Relaxed surfaces of AgCdAlTe3 (Cc)

Miller indices refer to the conventional cell with roughly a = 7.8 Å, b = 13.5 Å, c = 7.8 Å, beta = 109.5°. A slab's termination, or an adsorbate's site, needn't be the most stable one. Unless it was free, the lattice is the bulk crystal's, which may come from another functional.

A (101) slab (10 Ag, 10 Al, 10 Cd and 30 Te atoms), relaxed in r2SCAN with the first 12 atoms held:
60
Lattice="12.9295 0 0 0 13.4501 0 0 0 23.4087" pbc="T T F"
Ag 3.211 1.168 11.737
Cd 9.789 1.152 11.67
Te 1.47 3.361 11.709
Te 7.935 3.364 11.709
Cd 3.324 5.573 11.67
Ag 9.676 5.557 11.737
Te 8.202 7.919 11.651
Al 3.153 10.094 11.71
Al 9.618 10.081 11.71
Te 1.737 12.256 11.651
Te 1.708 7.921 11.757
Te 8.173 12.254 11.757
Te 8.18 7.892 6.752
Te 1.715 12.283 6.752
Te 1.591 8.086 7.096
Te 8.056 12.089 7.096
Te 7.806 3.252 7.266
Te 1.341 3.473 7.266
Cd 2.762 1.183 7.826
Cd 9.227 5.542 7.826
Ag 9.235 1.007 7.96
Ag 2.771 5.718 7.96
Al 9.103 9.925 7.951
Al 2.638 10.25 7.951
Ag 6.878 7.903 9.209
Ag 0.413 12.272 9.209
Te 11.539 1.052 9.441
Te 5.075 5.673 9.441
Cd 0.046 7.811 9.41
Cd 6.511 12.364 9.41
Te 4.94 1.25 9.537
Al 12.894 3.289 9.452
Al 6.429 3.436 9.452
Te 11.405 5.475 9.537
Te 4.717 10.054 9.543
Te 11.182 10.121 9.543
Te 5.155 1.022 13.85
Te 11.62 5.703 13.85
Cd 6.432 7.818 13.885
Te 11.174 10.022 13.871
Te 4.709 10.153 13.871
Cd 12.897 12.357 13.885
Te 11.343 1.262 14.012
Al 6.424 3.313 13.961
Al 12.889 3.412 13.961
Te 4.879 5.463 14.012
Ag 0.618 7.815 14.313
Ag 7.083 12.36 14.313
Cd 2.858 1.09 15.348
Cd 9.322 5.635 15.348
Al 2.645 9.925 15.485
Al 9.11 10.25 15.485
Ag 9.095 1.059 15.635
Ag 2.63 5.666 15.635
Te 1.361 3.277 16.131
Te 7.826 3.448 16.131
Te 8.041 8.014 16.226
Te 1.576 12.161 16.226
Te 1.748 7.983 16.788
Te 8.213 12.192 16.788
